Relaxed structures from a DFT study of interstitial N at the Σ3 (112)[1-10] symmetric tilt grain boundary in CsCl-type RuAl

They can include metastable forms and reference structures, such as a clean host or a free molecule. Learned potentials proposed many of the starting structures, and made any amorphous part.

A periodic cell (Al88NRu88), relaxed in r2SCAN with the first 24 atoms held:
177
Lattice="8.4373 5.1668 0 -8.4373 5.1668 0 0 0 27.0687" pbc="T T T"
Al 1.055 0.953 0
Ru -3.164 3.517 0
Ru 1.055 3.517 0
Ru 5.273 3.517 0
Al -3.164 6.119 0
Al 1.055 6.119 0
Al 5.273 6.119 0
Ru 1.055 8.684 0
Ru -5.273 5.135 1.256
Ru -1.054 5.135 1.256
Ru 3.164 5.135 1.256
Ru 7.382 5.135 1.256
Al -1.054 2.572 1.362
Al 3.164 2.572 1.362
Al -1.055 7.739 1.362
Al 3.164 7.739 1.362
Al -1.054 2.572 25.707
Al 3.164 2.572 25.707
Al -1.055 7.739 25.707
Al 3.164 7.739 25.707
Ru -5.273 5.135 25.813
Ru -1.054 5.135 25.813
Ru 3.164 5.135 25.813
Ru 7.382 5.135 25.813
Ru 1.053 1.68 2.454
Al -3.166 4.267 2.514
Al 1.054 4.268 2.516
Al 5.272 4.267 2.514
Ru -3.165 6.845 2.454
Ru 1.053 6.845 2.454
Ru 5.271 6.846 2.454
Al 1.053 9.434 2.512
Al -1.057 0.876 3.739
Ru -5.275 3.453 3.733
Ru -1.056 3.454 3.734
Ru 3.163 3.454 3.734
Al -5.275 6.042 3.74
Al -1.056 6.043 3.743
Al 3.161 6.043 3.743
Ru -1.055 8.621 3.735
Al -3.166 2.57 4.915
Al 1.053 2.573 4.915
Ru -7.384 5.163 4.92
Ru -3.165 5.161 4.925
Ru 1.053 5.164 4.929
Ru 5.273 5.162 4.925
Al -3.164 7.737 4.915
Al 1.054 7.738 4.915
Ru -1.056 1.74 6.158
Al -5.276 4.325 6.158
Al -1.057 4.324 6.164
Al 3.166 4.325 6.163
Ru -5.273 6.908 6.159
Ru -1.054 6.907 6.164
Ru 3.162 6.906 6.166
Al -1.053 9.492 6.164
Al 1.056 0.848 7.346
Ru -3.171 3.434 7.357
Ru 1.056 3.436 7.357
Ru 5.278 3.436 7.357
Al -3.164 6.017 7.352
Al 1.057 6.018 7.365
Al 5.274 6.018 7.356
Ru 1.057 8.598 7.357
Al -1.063 2.605 8.592
Al 3.168 2.6 8.601
Ru -5.275 5.175 8.585
Ru -1.056 5.181 8.592
Ru 3.169 5.171 8.597
Ru 7.386 5.182 8.595
Al -1.042 7.773 8.609
Al 3.155 7.762 8.613
Ru 1.051 1.715 9.77
Al -3.17 4.298 9.774
Al 1.059 4.284 9.781
Al 5.29 4.305 9.779
Ru -3.155 6.897 9.774
Ru 1.052 6.864 9.813
Ru 5.271 6.886 9.787
Al 1.057 9.456 9.774
Al -1.044 0.902 11.018
Ru -1.081 3.468 11.022
Al -5.272 6.074 10.983
Al -1.068 6.068 11.022
Al 3.166 6.065 11.015
Ru -5.288 3.49 11.068
Ru 3.201 3.496 11.065
Ru -1.041 8.673 11.076
Al 1.171 2.536 12.117
Al -3.189 2.61 12.165
Ru -3.215 5.226 12.214
Ru 1.042 5.172 12.235
Al -3.131 7.786 12.163
Al 1.042 7.762 12.177
Ru -7.366 5.204 12.27
Ru 5.294 5.23 12.266
Ru -1.054 1.812 13.533
N 0.409 3.61 13.535
Al -5.255 4.203 13.533
Al 3.23 4.225 13.533
Al -1.314 4.374 13.533
Ru -5.195 6.792 13.534
Ru 3.113 6.812 13.534
Ru -1.053 6.874 13.534
Al -1.05 9.475 13.533
Ru -7.367 5.207 14.796
Ru 1.04 5.174 14.831
Ru 5.292 5.233 14.8
Al -3.189 2.613 14.9
Ru -3.215 5.228 14.854
Al -3.131 7.789 14.903
Al 1.043 7.765 14.89
Al 1.173 2.538 14.95
Al -1.046 0.904 16.049
Ru -5.288 3.493 15.998
Ru -1.082 3.469 16.044
Ru 3.202 3.499 16.002
Al -1.068 6.069 16.046
Ru -1.04 8.675 15.989
Al -5.273 6.076 16.085
Al 3.165 6.068 16.053
Ru 1.05 1.717 17.297
Al -3.168 4.301 17.294
Al 1.059 4.287 17.286
Al 5.291 4.308 17.288
Ru -3.155 6.899 17.292
Ru 1.052 6.867 17.253
Ru 5.27 6.889 17.279
Al 1.057 9.457 17.293
Al -1.064 2.607 18.476
Al 3.167 2.601 18.467
Ru -5.274 5.176 18.482
Ru -1.055 5.184 18.476
Ru 3.17 5.172 18.471
Ru 7.387 5.184 18.473
Al -1.043 7.775 18.458
Al 3.154 7.763 18.455
Al 1.057 0.848 19.722
Ru -3.172 3.435 19.71
Ru 1.055 3.437 19.709
Ru 5.277 3.437 19.709
Al -3.163 6.018 19.715
Al 1.058 6.02 19.703
Al 5.275 6.019 19.711
Ru 1.056 8.6 19.71
Ru -1.055 1.74 20.91
Al -5.277 4.326 20.91
Al -1.058 4.324 20.904
Al 3.164 4.326 20.905
Ru -5.272 6.909 20.909
Ru -1.053 6.907 20.904
Ru 3.163 6.907 20.902
Al -1.054 9.493 20.904
Ru -7.385 5.163 22.148
Ru -3.166 5.161 22.144
Ru 1.052 5.163 22.139
Ru 5.272 5.162 22.143
Al -3.165 2.57 22.153
Al 1.054 2.573 22.153
Al -3.162 7.737 22.153
Al 1.055 7.738 22.153
Al -1.058 0.875 23.33
Ru -5.274 3.453 23.336
Ru -1.056 3.453 23.335
Ru 3.164 3.454 23.335
Al -5.275 6.042 23.328
Al -1.057 6.043 23.325
Al 3.16 6.043 23.325
Ru -1.055 8.62 23.335
Ru 1.053 1.68 24.616
Al -3.165 4.267 24.555
Al 1.054 4.268 24.552
Al 5.273 4.267 24.554
Ru -3.165 6.844 24.615
Ru 1.052 6.845 24.616
Ru 5.27 6.845 24.616
Al 1.054 9.434 24.556

A slab (Al88NRu88, net moment 6.6 μB), relaxed in r2SCAN with the first 24 atoms held:
177
Lattice="8.4373 5.1668 0 -8.4373 5.1668 0 0 0 38.54" pbc="T T F"
Al -1.054 2.571 17.3
Al 3.165 2.571 17.3
Al -1.054 7.738 17.3
Al 3.165 7.738 17.3
Ru -5.272 5.135 17.399
Ru -1.054 5.135 17.399
Ru 3.165 5.136 17.399
Ru 7.383 5.135 17.399
Al 1.055 0.956 18.665
Ru -3.163 3.521 18.657
Ru 1.055 3.522 18.657
Ru 5.274 3.521 18.657
Al -3.163 6.123 18.665
Al 1.055 6.123 18.665
Al 5.274 6.123 18.665
Ru 1.055 8.688 18.657
Ru -5.272 5.139 19.915
Ru -1.054 5.139 19.915
Ru 3.165 5.139 19.915
Ru 7.383 5.139 19.915
Al -1.054 2.576 20.02
Al 3.165 2.576 20.02
Al -1.054 7.743 20.02
Al 3.165 7.743 20.02
Al -3.165 2.477 6.499
Al 1.054 2.477 6.499
Ru -7.38 5.082 6.529
Ru -3.161 5.082 6.529
Ru 1.057 5.082 6.529
Ru 5.276 5.082 6.529
Al -3.165 7.644 6.499
Al 1.054 7.644 6.499
Ru -5.274 3.549 7.521
Ru -1.055 3.549 7.521
Ru 3.164 3.549 7.521
Ru -1.055 8.716 7.521
Al -1.052 0.949 7.648
Al -5.271 6.115 7.648
Al -1.052 6.115 7.648
Al 3.166 6.115 7.648
Ru 1.056 1.722 8.864
Al -3.163 4.295 8.901
Al 1.055 4.295 8.901
Al 5.274 4.295 8.901
Ru -3.162 6.889 8.864
Ru 1.056 6.889 8.864
Ru 5.275 6.889 8.864
Al 1.056 9.462 8.901
Al -1.053 2.616 10.022
Al 3.166 2.616 10.022
Al -1.053 7.783 10.022
Al 3.166 7.782 10.022
Ru -5.272 5.186 10.065
Ru -1.054 5.186 10.065
Ru 3.165 5.186 10.065
Ru 7.383 5.186 10.065
Al 1.056 0.852 11.297
Ru -3.163 3.433 11.286
Ru 1.055 3.433 11.286
Ru 5.274 3.433 11.286
Al -3.163 6.019 11.297
Al 1.056 6.019 11.297
Al 5.275 6.019 11.297
Ru 1.055 8.6 11.286
Ru -1.053 1.73 12.478
Al -5.273 4.315 12.492
Al -1.054 4.315 12.492
Al 3.164 4.315 12.492
Ru -5.272 6.896 12.478
Ru -1.054 6.896 12.478
Ru 3.165 6.896 12.478
Al -1.054 9.482 12.492
Al -3.163 2.567 13.734
Al 1.056 2.567 13.734
Ru -7.383 5.157 13.729
Ru -3.164 5.157 13.728
Ru 1.054 5.157 13.728
Ru 5.273 5.157 13.729
Al -3.163 7.733 13.734
Al 1.056 7.733 13.734
Al -1.056 0.875 14.908
Ru -5.273 3.45 14.921
Ru -1.054 3.45 14.921
Ru 3.164 3.45 14.921
Al -5.275 6.041 14.908
Al -1.056 6.042 14.908
Al 3.163 6.042 14.908
Ru -1.054 8.617 14.921
Al -3.164 4.267 16.141
Al 1.055 4.267 16.141
Al 5.273 4.267 16.141
Al 1.054 9.434 16.141
Ru 1.054 1.681 16.205
Ru -3.165 6.847 16.205
Ru 1.054 6.847 16.205
Ru 5.272 6.847 16.204
Ru 1.054 1.689 21.118
Ru -3.165 6.856 21.119
Ru 1.054 6.856 21.118
Ru 5.273 6.856 21.119
Al -3.164 4.276 21.177
Al 1.054 4.276 21.176
Al 5.273 4.276 21.177
Al 1.054 9.444 21.177
Al -1.055 0.877 22.401
Ru -5.273 3.458 22.396
Ru -1.055 3.457 22.394
Ru 3.164 3.456 22.394
Al -5.275 6.044 22.401
Al -1.056 6.044 22.401
Al 3.162 6.043 22.401
Ru -1.056 8.625 22.396
Al -3.163 2.584 23.592
Al 1.055 2.581 23.589
Ru -7.383 5.17 23.596
Ru -3.165 5.172 23.595
Ru 1.054 5.17 23.592
Ru 5.274 5.172 23.595
Al 1.055 7.747 23.587
Al -3.165 7.75 23.592
Ru -1.053 1.735 24.826
Al -5.27 4.321 24.83
Al -1.054 4.319 24.821
Al 3.163 4.319 24.82
Ru -5.274 6.903 24.826
Ru -1.055 6.903 24.825
Ru 3.166 6.904 24.825
Al -1.057 9.487 24.83
Al 1.056 0.856 26.035
Ru -3.159 3.445 26.05
Ru 1.056 3.437 26.043
Al -3.166 6.03 26.034
Al 1.056 6.022 26.024
Al 5.278 6.031 26.033
Ru 1.056 8.606 26.039
Ru 5.27 3.444 26.051
Ru -1.057 5.168 27.247
Ru 3.17 5.168 27.246
Al -1.044 2.588 27.256
Al 3.156 2.588 27.257
Ru -5.269 5.172 27.265
Ru 7.381 5.171 27.265
Al -1.059 7.758 27.252
Al 3.171 7.759 27.252
Ru 1.056 1.716 28.485
Al -3.164 4.341 28.514
Al 1.057 4.338 28.477
Al 5.277 4.341 28.515
Ru -3.174 6.914 28.471
Ru 1.057 6.903 28.452
Ru 5.287 6.914 28.47
Al 1.057 9.482 28.474
Al -1.06 6.037 29.621
Al 3.174 6.037 29.619
Al -1.069 0.859 29.679
Ru -5.269 3.455 29.677
Ru -1.054 3.461 29.68
Ru 3.167 3.461 29.681
Al -5.256 6.026 29.679
Ru -1.056 8.621 29.678
Al 1.056 2.81 30.785
Al -3.123 2.652 30.918
Al -3.2 7.819 30.919
Al 1.057 7.835 30.884
Ru -7.381 5.162 31.02
Ru -3.126 5.269 31.01
Ru 1.057 5.34 30.989
Ru 5.236 5.269 31.012
Al -5.164 4.211 32.029
Al -1.017 4.238 32.044
Al 3.129 4.237 32.047
Ru -1.055 6.815 31.999
Ru 3.169 6.812 31.998
Al -1.162 9.38 32.029
Ru -0.847 1.66 32.09
Ru -5.476 6.827 32.092
N 1.057 1.514 32.328

A slab (Al88NRu88, net moment 7.1 μB), relaxed in r2SCAN with the first 24 atoms held:
177
Lattice="8.4373 5.1668 0 -8.4373 5.1668 0 0 0 38.54" pbc="T T F"
Al -1.054 2.571 17.3
Al 3.165 2.571 17.3
Al -1.054 7.738 17.3
Al 3.165 7.738 17.3
Ru -5.272 5.135 17.399
Ru -1.054 5.135 17.399
Ru 3.165 5.136 17.399
Ru 7.383 5.135 17.399
Al 1.055 0.956 18.665
Ru -3.163 3.521 18.657
Ru 1.055 3.522 18.657
Ru 5.274 3.521 18.657
Al -3.163 6.123 18.665
Al 1.055 6.123 18.665
Al 5.274 6.123 18.665
Ru 1.055 8.688 18.657
Ru -5.272 5.139 19.915
Ru -1.054 5.139 19.915
Ru 3.165 5.139 19.915
Ru 7.383 5.139 19.915
Al -1.054 2.576 20.02
Al 3.165 2.576 20.02
Al -1.054 7.743 20.02
Al 3.165 7.743 20.02
Al -3.165 2.477 6.499
Al 1.054 2.477 6.499
Ru -7.38 5.082 6.529
Ru -3.161 5.082 6.529
Ru 1.057 5.082 6.529
Ru 5.276 5.082 6.529
Al -3.165 7.644 6.499
Al 1.054 7.644 6.499
Ru -5.274 3.549 7.521
Ru -1.055 3.548 7.521
Ru 3.164 3.549 7.521
Ru -1.055 8.715 7.521
Al -1.052 0.948 7.648
Al -5.271 6.115 7.648
Al -1.052 6.115 7.648
Al 3.166 6.115 7.648
Ru 1.056 1.722 8.864
Al -3.163 4.295 8.901
Al 1.056 4.295 8.901
Al 5.274 4.295 8.901
Ru -3.162 6.889 8.864
Ru 1.056 6.889 8.864
Ru 5.275 6.889 8.864
Al 1.056 9.462 8.901
Al -1.053 2.616 10.022
Al 3.166 2.616 10.022
Al -1.053 7.783 10.022
Al 3.166 7.782 10.022
Ru -5.272 5.186 10.065
Ru -1.054 5.186 10.065
Ru 3.165 5.186 10.065
Ru 7.383 5.186 10.065
Al 1.056 0.852 11.297
Ru -3.163 3.433 11.286
Ru 1.055 3.433 11.286
Ru 5.274 3.433 11.286
Al -3.163 6.019 11.297
Al 1.056 6.019 11.297
Al 5.275 6.019 11.297
Ru 1.056 8.6 11.286
Ru -1.053 1.73 12.478
Al -5.273 4.315 12.493
Al -1.054 4.315 12.492
Al 3.164 4.315 12.493
Ru -5.272 6.896 12.478
Ru -1.053 6.896 12.478
Ru 3.165 6.896 12.478
Al -1.054 9.482 12.492
Al -3.163 2.567 13.734
Al 1.056 2.567 13.734
Ru -7.383 5.157 13.729
Ru -3.164 5.157 13.729
Ru 1.055 5.157 13.729
Ru 5.273 5.157 13.729
Al -3.163 7.733 13.734
Al 1.056 7.733 13.734
Al -1.056 0.875 14.908
Ru -5.273 3.45 14.921
Ru -1.054 3.451 14.921
Ru 3.164 3.45 14.921
Al -5.275 6.042 14.909
Al -1.056 6.042 14.908
Al 3.163 6.042 14.909
Ru -1.054 8.617 14.921
Al -3.164 4.267 16.141
Al 1.055 4.267 16.141
Al 5.273 4.267 16.141
Al 1.054 9.434 16.142
Ru 1.054 1.681 16.205
Ru -3.165 6.847 16.205
Ru 1.054 6.847 16.205
Ru 5.273 6.847 16.205
Ru 1.053 1.689 21.119
Ru -3.165 6.856 21.119
Ru 1.054 6.855 21.118
Ru 5.273 6.856 21.119
Al -3.164 4.276 21.176
Al 1.054 4.276 21.176
Al 5.272 4.277 21.177
Al 1.054 9.443 21.18
Al -1.056 0.876 22.402
Ru -5.272 3.458 22.396
Ru -1.055 3.456 22.393
Ru 3.163 3.457 22.396
Al -5.276 6.044 22.4
Al -1.055 6.045 22.404
Al 3.162 6.045 22.4
Ru -1.056 8.624 22.395
Al -3.161 2.583 23.59
Al 1.053 2.584 23.594
Ru -7.382 5.173 23.6
Ru -3.164 5.171 23.592
Ru 1.056 5.17 23.592
Ru 5.271 5.171 23.595
Al 1.053 7.749 23.585
Al -3.163 7.75 23.593
Ru -1.053 1.734 24.828
Al -5.269 4.322 24.826
Al -1.052 4.317 24.819
Al 3.161 4.319 24.828
Ru -5.274 6.904 24.823
Ru -1.054 6.903 24.828
Ru 3.165 6.904 24.821
Al -1.058 9.485 24.821
Al 1.058 0.863 26.046
Ru -3.159 3.443 26.045
Ru 1.052 3.442 26.05
Al -3.163 6.026 26.027
Al 1.058 6.024 26.026
Al 5.269 6.026 26.03
Ru 1.057 8.61 26.036
Ru 5.272 3.442 26.05
Ru -1.053 5.163 27.248
Al 3.163 7.762 27.249
Al -1.054 2.583 27.263
Al 3.159 2.586 27.253
Ru -5.265 5.173 27.255
Ru 3.161 5.169 27.259
Ru 7.377 5.166 27.251
Al -1.048 7.764 27.261
Ru 1.056 1.728 28.508
Al -3.157 4.334 28.508
Al 1.051 4.335 28.51
Al 5.285 4.34 28.515
Ru -3.15 6.912 28.457
Ru 1.053 6.911 28.459
Ru 5.264 6.909 28.458
Al 1.043 9.499 28.476
Al -1.069 0.846 29.614
Al -1.04 6.021 29.613
Al -5.235 6.057 29.638
Al 3.15 6.054 29.643
Ru -1.055 3.426 29.717
Ru -5.306 3.498 29.669
Ru 3.171 3.475 29.665
Ru -1.036 8.63 29.718
Al -3.228 2.691 30.838
Al 1.082 2.698 30.863
Al -3.186 7.836 30.866
Al 1.068 7.801 30.888
Ru -3.132 5.277 31.014
Ru 1.045 5.268 31.017
Ru 5.253 5.292 31.012
Ru -7.37 5.259 31.145
Ru -1.075 1.614 32.021
Al -5.196 4.195 32.043
Al 3.155 4.215 32.039
Ru -1.081 6.732 31.99
Ru -5.25 6.832 32.013
Ru 3.172 6.811 32.016
Al -1.033 4.169 32.091
Al -1.21 9.216 32.138
N -0.02 0.299 32.707

A slab (Al88NRu88, net moment 8.1 μB), relaxed in r2SCAN with the first 24 atoms held:
177
Lattice="8.4373 5.1668 0 -8.4373 5.1668 0 0 0 38.54" pbc="T T F"
Al -1.054 2.571 17.3
Al 3.165 2.571 17.3
Al -1.054 7.738 17.3
Al 3.165 7.738 17.3
Ru -5.272 5.135 17.399
Ru -1.054 5.135 17.399
Ru 3.165 5.136 17.399
Ru 7.383 5.135 17.399
Al 1.055 0.956 18.665
Ru -3.163 3.521 18.657
Ru 1.055 3.522 18.657
Ru 5.274 3.521 18.657
Al -3.163 6.123 18.665
Al 1.055 6.123 18.665
Al 5.274 6.123 18.665
Ru 1.055 8.688 18.657
Ru -5.272 5.139 19.915
Ru -1.054 5.139 19.915
Ru 3.165 5.139 19.915
Ru 7.383 5.139 19.915
Al -1.054 2.576 20.02
Al 3.165 2.576 20.02
Al -1.054 7.743 20.02
Al 3.165 7.743 20.02
N 1.056 1.054 5.219
Al 1.055 2.602 6.384
Al -3.167 2.445 6.487
Ru -7.381 5.057 6.459
Ru 1.058 5.138 6.524
Al -3.16 7.612 6.487
Al 1.055 7.659 6.486
Ru -3.135 5.05 6.553
Ru 5.252 5.05 6.555
Ru -5.257 3.587 7.513
Ru -1.08 3.577 7.505
Ru 3.19 3.577 7.505
Ru -1.071 8.754 7.512
Al -5.252 6.136 7.649
Al -1.07 0.97 7.65
Al -1.041 6.147 7.653
Al 3.154 6.147 7.654
Ru 1.057 1.7 8.765
Al -3.162 4.3 8.926
Al 1.057 4.303 8.881
Al 5.274 4.299 8.927
Ru -3.157 6.892 8.873
Ru 1.056 6.911 8.867
Ru 5.271 6.892 8.872
Al 1.056 9.442 8.989
Al -1.036 2.615 10.004
Al 3.15 2.615 10.003
Al -1.055 7.788 10.028
Al 3.168 7.788 10.028
Ru -5.269 5.191 10.064
Ru -1.049 5.186 10.065
Ru 3.161 5.187 10.066
Ru 7.381 5.191 10.064
Al 1.056 0.859 11.274
Ru -3.155 3.427 11.292
Ru 1.056 3.429 11.266
Ru 5.266 3.426 11.293
Al -3.16 6.014 11.299
Al 1.056 6.016 11.292
Al 5.272 6.014 11.299
Ru 1.056 8.594 11.321
Ru -1.052 1.73 12.471
Al -5.265 4.317 12.493
Al -1.049 4.314 12.491
Al 3.159 4.315 12.492
Ru -5.274 6.897 12.471
Ru -1.053 6.897 12.479
Ru 3.165 6.897 12.48
Al -1.062 9.484 12.493
Al -3.161 2.564 13.738
Al 1.056 2.568 13.726
Ru -7.383 5.16 13.722
Ru -3.162 5.156 13.73
Ru 1.054 5.155 13.725
Ru 5.271 5.156 13.73
Al -3.164 7.731 13.738
Al 1.056 7.729 13.751
Al -1.055 0.875 14.905
Ru -1.054 3.449 14.921
Ru 3.164 3.449 14.921
Ru -5.271 3.451 14.922
Al -5.275 6.042 14.905
Al -1.055 6.041 14.909
Al 3.162 6.041 14.909
Ru -1.056 8.618 14.922
Al -3.163 4.266 16.142
Al 1.054 4.266 16.139
Al 5.272 4.266 16.142
Al 1.054 9.435 16.139
Ru 1.054 1.681 16.203
Ru -3.165 6.846 16.205
Ru 1.054 6.846 16.207
Ru 5.273 6.846 16.205
Ru 1.054 1.69 21.119
Ru -3.165 6.856 21.119
Ru 1.054 6.856 21.119
Ru 5.272 6.856 21.119
Al -3.164 4.276 21.177
Al 1.054 4.277 21.177
Al 5.273 4.276 21.177
Al 1.054 9.444 21.177
Al -1.056 0.877 22.4
Ru -5.273 3.457 22.395
Ru -1.055 3.457 22.395
Ru 3.164 3.458 22.395
Al -5.275 6.044 22.4
Al -1.056 6.044 22.4
Al 3.162 6.044 22.4
Ru -1.055 8.624 22.395
Al -3.164 2.584 23.592
Al 1.055 2.584 23.592
Ru -7.383 5.172 23.595
Ru -3.164 5.172 23.595
Ru 1.054 5.172 23.595
Ru 5.273 5.172 23.595
Al -3.164 7.751 23.592
Al 1.055 7.751 23.592
Ru -1.054 1.735 24.824
Al -5.273 4.318 24.824
Al -1.054 4.318 24.824
Al 3.164 4.318 24.824
Ru -5.272 6.902 24.824
Ru -1.054 6.902 24.824
Ru 3.165 6.902 24.824
Al -1.054 9.485 24.824
Al 1.056 0.861 26.032
Ru -3.163 3.444 26.049
Ru 1.056 3.444 26.049
Ru 5.274 3.444 26.049
Al -3.163 6.028 26.032
Al 1.056 6.028 26.032
Al 5.274 6.028 26.032
Ru 1.056 8.61 26.049
Al -1.053 2.589 27.251
Al 3.165 2.589 27.251
Ru -5.272 5.167 27.255
Ru -1.053 5.167 27.255
Ru 3.165 5.167 27.255
Ru 7.384 5.167 27.255
Al -1.053 7.756 27.251
Al 3.165 7.756 27.251
Ru 1.056 1.743 28.467
Al -3.162 4.339 28.51
Al 1.056 4.338 28.51
Al 5.275 4.339 28.51
Ru -3.163 6.909 28.467
Ru 1.056 6.909 28.467
Ru 5.274 6.909 28.467
Al 1.056 9.505 28.51
Al -1.054 0.859 29.638
Al -5.273 6.027 29.639
Al -1.054 6.026 29.638
Al 3.165 6.027 29.639
Ru -5.272 3.455 29.677
Ru -1.054 3.453 29.677
Ru 3.165 3.454 29.677
Ru -1.053 8.62 29.678
Al -3.163 2.676 30.885
Al 1.057 2.676 30.885
Al -3.163 7.843 30.885
Al 1.057 7.842 30.885
Ru -7.383 5.277 31.017
Ru -3.164 5.277 31.017
Ru 1.054 5.277 31.017
Ru 5.273 5.277 31.017
Ru -1.053 1.643 32.009
Al -5.274 4.206 32.042
Al -1.056 4.205 32.042
Al 3.163 4.206 32.042
Ru -5.272 6.811 32.01
Ru -1.053 6.81 32.009
Ru 3.166 6.811 32.01
Al -1.056 9.372 32.042
